Relaxed structures: I-42d SiO2(001) on I41/amd In2S3(001)

5 cells of SiO2(001) on 2 of In2S3(001), with [120] along [1-10]; the film is strained by −1.1% and −1.1% in the plane and +0.6% along its normal. The learned potential PET-MAD placed the film on the substrate, for up to three pairs of terminations. DFT then relaxed up to 6 Å on each side of the interface, with the rest of the substrate held and the rest of the film rigid, and the same atoms of each slab alone.

The interface (48 In, 100 O, 72 S and 50 Si atoms), relaxed in r2SCAN+rVV10:
270
Lattice="7.6427 7.6427 0 -7.6427 7.6427 0 0 0 56" pbc="T T F"
S -2.12 3.818 7.243
S 2.119 3.824 7.24
S -2.12 11.461 7.243
S 2.119 11.466 7.24
S -5.581 7.64 7.679
S -2.067 7.642 7.68
S 2.061 7.64 7.679
S 5.576 7.642 7.68
In -3.822 5.731 7.802
In 3.82 5.731 7.802
In -3.825 9.553 7.805
In 3.817 9.553 7.805
In -0.001 3.821 8.572
In -0.001 11.464 8.572
S 0.002 1.899 10.223
S -0.001 5.744 10.222
In -5.812 7.642 10.217
In -1.829 7.644 10.217
In 1.831 7.642 10.217
In 5.814 7.644 10.217
S 0.002 9.542 10.223
S -0.001 13.387 10.222
S -3.822 5.841 10.329
S 3.821 5.841 10.329
S -3.82 9.446 10.329
S 3.823 9.446 10.329
In -3.821 3.821 11.708
In 3.821 3.821 11.708
S -5.802 7.643 12.777
S -1.841 7.643 12.777
S 1.841 7.643 12.777
S 5.802 7.643 12.777
In 0 1.763 12.909
In 0 5.88 12.909
In 0 9.406 12.909
In 0 13.522 12.909
S -1.741 3.821 13.052
S 1.741 3.821 13.052
S -1.741 11.464 13.052
S 1.741 11.464 13.052
S 0 2.08 15.53
S 0 5.562 15.53
S 0 9.723 15.53
S 0 13.205 15.53
In -2.058 3.821 15.673
In 2.058 3.821 15.673
In -2.058 11.464 15.673
In 2.058 11.464 15.673
S -3.821 5.662 15.806
S 3.821 5.662 15.806
S -3.821 9.623 15.806
S 3.821 9.623 15.806
In 0 0 16.874
In 0 7.643 16.874
S -1.961 3.821 18.323
S 1.961 3.821 18.323
S -1.961 11.464 18.323
S 1.961 11.464 18.323
In -3.821 5.732 18.352
In 3.821 5.732 18.352
S -5.682 7.643 18.382
S -1.961 7.643 18.382
S 1.961 7.643 18.382
S 5.682 7.643 18.382
In -3.821 9.553 18.352
In 3.821 9.553 18.352
In 0 3.821 19.83
In 0 11.464 19.83
S -3.821 5.802 20.899
S 3.821 5.802 20.899
S -3.821 9.484 20.899
S 3.821 9.484 20.899
In -5.584 7.643 21.032
In -2.058 7.643 21.032
In 2.058 7.643 21.032
In 5.584 7.643 21.032
S 0 1.741 21.174
S 0 5.902 21.174
S 0 9.384 21.174
S 0 13.544 21.174
S -5.902 7.643 23.652
S -1.741 7.643 23.652
S 1.741 7.643 23.652
S 5.902 7.643 23.652
In 0 2.058 23.795
In 0 5.584 23.795
In 0 9.701 23.795
In 0 13.227 23.795
S -1.841 3.821 23.928
S 1.841 3.821 23.928
S -1.841 11.464 23.928
S 1.841 11.464 23.928
In -3.813 7.62 25.002
In 3.839 7.674 25.073
In -1.85 3.819 26.415
S -0.053 9.537 26.38
In 1.899 11.305 26.376
S -0.02 13.387 26.405
S -0.025 1.987 26.484
In 1.934 3.872 26.498
S -3.817 5.574 26.453
S -0.005 5.66 26.497
S -3.85 9.606 26.457
In -1.909 11.552 26.473
S 3.781 5.763 26.635
S 3.931 9.637 26.761
In 7.566 7.637 28.032
In -0.17 7.68 28.031
S 1.691 11.612 28.776
In -4.358 6.001 28.945
S -1.944 11.322 28.964
S 2.023 3.834 29.055
In -3.819 9.52 29.053
S -2.198 7.325 29.246
In 3.9 5.392 29.445
S 5.554 7.41 29.524
S -5.847 7.838 29.546
In 3.696 10.302 29.488
S -1.418 3.215 29.602
S 1.654 8.234 29.736
O -3.981 4.662 30.547
O -3.607 9.08 31.013
O 3.857 6.227 31.385
Si -0.849 3.928 31.608
Si 0.687 8.722 31.637
O -0.865 9.15 31.562
Si 5.305 6.838 31.676
O 0.317 5.037 31.846
Si -2.435 9.49 31.984
Si -3.634 5.04 32.062
O 1.539 9.965 32.236
O -2.671 11.094 32.173
O -2.091 4.658 32.316
O -4.041 6.584 32.294
O -0.398 2.57 32.385
O 5.501 8.233 32.466
O -1.463 13.377 32.511
O 1.056 7.447 32.55
Si 0.588 6.016 33.136
O 3.247 11.724 33.076
Si -2.247 12.16 33.292
Si -1.122 1.495 33.357
O -2.686 8.655 33.364
Si -3.821 7.527 33.598
Si 2.214 10.624 33.553
O -0.69 6.421 34.04
O 1.641 5.255 34.093
O -5.159 8.24 34.118
O -0.085 0.589 34.194
O 4.234 5.168 34.207
O -1.349 11.249 34.267
O -2.02 2.338 34.386
O 2.995 9.503 34.423
O 1.204 11.435 34.487
O -3.259 6.486 34.71
Si 2.894 5.157 35.108
Si -6.405 8.202 35.135
Si -1.738 6.551 35.247
Si 4.334 9.729 35.312
Si -0.152 11.276 35.317
O 2.894 3.828 36.045
O -6.295 6.849 36.021
O 1.235 1.823 36.143
O 2.815 6.45 36.08
O -1.694 7.924 36.092
O -1.49 5.283 36.204
O 4.575 8.414 36.205
O -0.042 9.925 36.169
O 4.183 11.052 36.217
O -0.391 12.536 36.272
Si 2.114 2.831 37.068
Si -2.471 4.359 37.068
Si 3.643 7.417 37.068
Si -0.943 8.945 37.068
Si 0.586 13.531 37.068
O -1.498 3.457 37.986
O 1.138 3.731 37.984
O -3.447 5.259 37.984
O 4.616 6.514 37.986
O 0.03 8.043 37.986
O 2.667 8.316 37.984
O -4.555 9.571 37.986
O -1.919 9.845 37.984
O 1.559 12.628 37.986
O -0.39 14.43 37.984
Si -0.179 3.595 38.903
Si -4.765 5.123 38.903
Si 5.935 6.652 38.903
Si 1.349 8.18 38.903
Si -3.236 9.709 38.903
O -0.041 2.278 39.825
O -0.315 4.915 39.82
O -4.901 6.443 39.82
O 1.487 6.864 39.825
O 5.799 7.972 39.82
O -3.099 8.393 39.825
O 1.213 9.501 39.82
O -3.372 11.029 39.82
O 3.016 11.45 39.825
O -1.57 12.978 39.825
Si -0.943 1.302 40.739
Si 0.586 5.888 40.739
Si -4 7.416 40.739
Si 2.114 10.474 40.739
Si -2.471 12.002 40.739
O 0.03 0.4 41.656
O -1.919 2.202 41.655
O 1.559 4.986 41.656
O 4.195 5.259 41.655
O -3.027 6.514 41.656
O -0.39 6.788 41.655
O -4.976 8.316 41.655
O 3.087 9.571 41.656
O -1.498 11.1 41.656
O 1.138 11.373 41.655
Si 2.878 5.123 42.574
Si -1.708 6.652 42.574
Si -6.293 8.18 42.574
Si 4.407 9.709 42.574
Si -0.179 11.238 42.574
O 1.242 1.867 43.484
O -3.344 3.396 43.484
O 3.001 3.84 43.534
O -1.585 5.368 43.534
O 2.771 6.453 43.484
O -6.17 6.897 43.534
O -1.815 7.981 43.484
O 4.529 8.426 43.534
O -0.056 9.954 43.534
O -0.286 12.567 43.484
Si 2.232 2.736 44.414
Si -2.354 4.265 44.414
Si 3.761 7.322 44.414
Si -0.825 8.85 44.414
Si 0.703 13.436 44.414
O -1.24 3.324 45.093
O 4.874 6.381 45.093
O 0.288 7.909 45.093
O -4.298 9.438 45.093
O 1.817 12.495 45.093
O 1.349 3.422 45.58
O -3.236 4.951 45.58
O 2.878 8.008 45.58
O -1.708 9.536 45.58
O -0.179 14.122 45.58
Si -0.107 3.255 46.242
Si -4.692 4.784 46.242
Si 6.008 6.312 46.242
Si 1.422 7.841 46.242
Si -3.164 9.369 46.242
O -0.293 1.818 46.963
O 1.235 6.404 46.963
O -3.35 7.932 46.963
O 2.764 10.989 46.963
O -1.822 12.518 46.963
O -0.335 4.403 47.348
O -4.921 5.932 47.348
O 5.779 7.46 47.348
O 1.194 8.989 47.348
O -3.392 10.518 47.348
Si -0.029 5.892 47.829
Si -4.615 7.421 47.829
Si 6.085 8.949 47.829
Si 1.499 10.478 47.829
Si -3.086 12.006 47.829
O 3.694 5.187 48.757
O -0.892 6.715 48.757
O -5.477 8.244 48.757
O 5.222 9.772 48.757
O 0.637 11.301 48.757

The strained slab of I-42d SiO2(001) alone (100 O and 50 Si atoms), relaxed in r2SCAN+rVV10:
150
Lattice="7.6427 7.6427 0 -7.6427 7.6427 0 0 0 32" pbc="T T F"
O -3.711 8.787 6.968
O -2.416 4.271 7.57
O -1.08 8.863 7.779
O 3.747 6.71 7.89
Si -2.769 9.253 8.063
Si 5.185 6.722 8.358
O -0.007 5.175 8.525
O 6.124 8.005 8.487
O -2.774 10.836 8.538
Si 0.227 8.715 8.582
Si -1.18 4.091 8.655
Si -3.424 4.772 8.792
O -4.084 6.234 8.788
O -0.475 2.667 8.912
O 1.074 7.436 8.927
O -1.615 13.132 8.951
O 0.917 10.012 9.096
O 3.044 11.359 9.057
O -2.842 8.488 9.545
Si -1.086 1.373 9.667
Si 0.53 6.102 9.721
Si -2.361 11.861 9.674
O -2.187 4.565 9.888
Si -3.921 7.379 9.94
Si 2.046 10.661 10.075
O -5.28 8.1 10.414
O 5.259 9.534 10.45
O 4.129 4.941 10.559
O 1.561 5.279 10.622
O -0.632 6.758 10.641
O -0.154 0.633 10.74
O -1.352 11.131 10.703
O 2.77 9.564 11.009
O 1.224 11.659 11.027
O -3.333 6.554 11.214
Si 2.88 5.125 11.549
Si -6.407 8.178 11.556
Si -1.817 6.624 11.746
Si 4.251 9.67 11.68
Si -0.179 11.314 11.776
O 1.305 1.82 12.536
O -3.308 3.415 12.502
O 2.9 3.852 12.536
O 2.885 6.463 12.459
O -6.292 6.844 12.468
O -1.821 7.987 12.601
O -0.031 9.932 12.598
O -1.503 5.357 12.686
O 4.554 8.45 12.674
O -0.455 12.552 12.749
Si 2.112 2.836 13.508
Si -2.473 4.364 13.508
Si 3.641 7.421 13.508
Si -0.945 8.95 13.508
Si 0.584 13.535 13.508
O -1.5 3.462 14.426
O 1.137 3.735 14.424
O -3.449 5.264 14.424
O 4.614 6.519 14.426
O 0.029 8.047 14.426
O 2.665 8.321 14.424
O -4.557 9.576 14.426
O -1.921 9.849 14.424
O 1.557 12.633 14.426
O -0.392 14.435 14.424
Si -0.181 3.599 15.344
Si -4.766 5.128 15.344
Si 5.933 6.657 15.344
Si 1.348 8.185 15.344
Si -3.238 9.714 15.344
O -0.043 2.283 16.265
O -0.317 4.919 16.26
O -4.902 6.448 16.26
O 1.486 6.869 16.265
O 5.797 7.977 16.26
O -3.1 8.397 16.265
O 1.212 9.505 16.26
O -3.374 11.034 16.26
O 3.014 11.454 16.265
O -1.572 12.983 16.265
Si -0.945 1.307 17.179
Si 0.584 5.892 17.179
Si -4.002 7.421 17.179
Si 2.112 10.478 17.179
Si -2.473 12.007 17.179
O 0.029 0.405 18.097
O -1.921 2.207 18.095
O 1.557 4.99 18.097
O 4.194 5.264 18.095
O -3.029 6.519 18.097
O -0.392 6.792 18.095
O -4.978 8.321 18.095
O 3.086 9.576 18.097
O -1.5 11.104 18.097
O 1.137 11.378 18.095
Si 2.876 5.128 19.014
Si -1.709 6.656 19.014
Si -6.295 8.185 19.014
Si 4.405 9.714 19.014
Si -0.181 11.242 19.014
O 1.24 1.872 19.924
O -3.345 3.4 19.924
O 2.769 6.458 19.924
O -1.817 7.986 19.924
O -0.288 12.572 19.924
O 2.999 3.845 19.974
O -1.587 5.373 19.974
O -6.172 6.902 19.974
O 4.528 8.43 19.974
O -0.058 9.959 19.974
Si 2.23 2.741 20.854
Si -2.355 4.269 20.854
Si 3.759 7.326 20.854
Si -0.827 8.855 20.854
Si 0.702 13.441 20.854
O -1.242 3.328 21.533
O 4.872 6.385 21.533
O 0.286 7.914 21.533
O -4.299 9.442 21.533
O 1.815 12.499 21.533
O 1.348 3.427 22.02
O -3.238 4.955 22.02
O 2.876 8.012 22.02
O -1.709 9.541 22.02
O -0.181 14.127 22.02
Si -0.108 3.26 22.682
Si -4.694 4.788 22.682
Si 6.006 6.317 22.682
Si 1.42 7.845 22.682
Si -3.165 9.374 22.682
O -0.295 1.823 23.404
O 1.234 6.408 23.404
O -3.352 7.937 23.404
O 2.762 10.994 23.404
O -1.823 12.522 23.404
O -0.337 4.408 23.788
O -4.922 5.937 23.788
O 5.778 7.465 23.788
O 1.192 8.994 23.788
O -3.394 10.522 23.788
Si -0.031 5.897 24.27
Si -4.617 7.425 24.27
Si 6.083 8.954 24.27
Si 1.498 10.482 24.27
Si -3.088 12.011 24.27
O 3.692 5.191 25.197
O -0.894 6.72 25.197
O -5.479 8.248 25.197
O 5.221 9.777 25.197
O 0.635 11.305 25.197
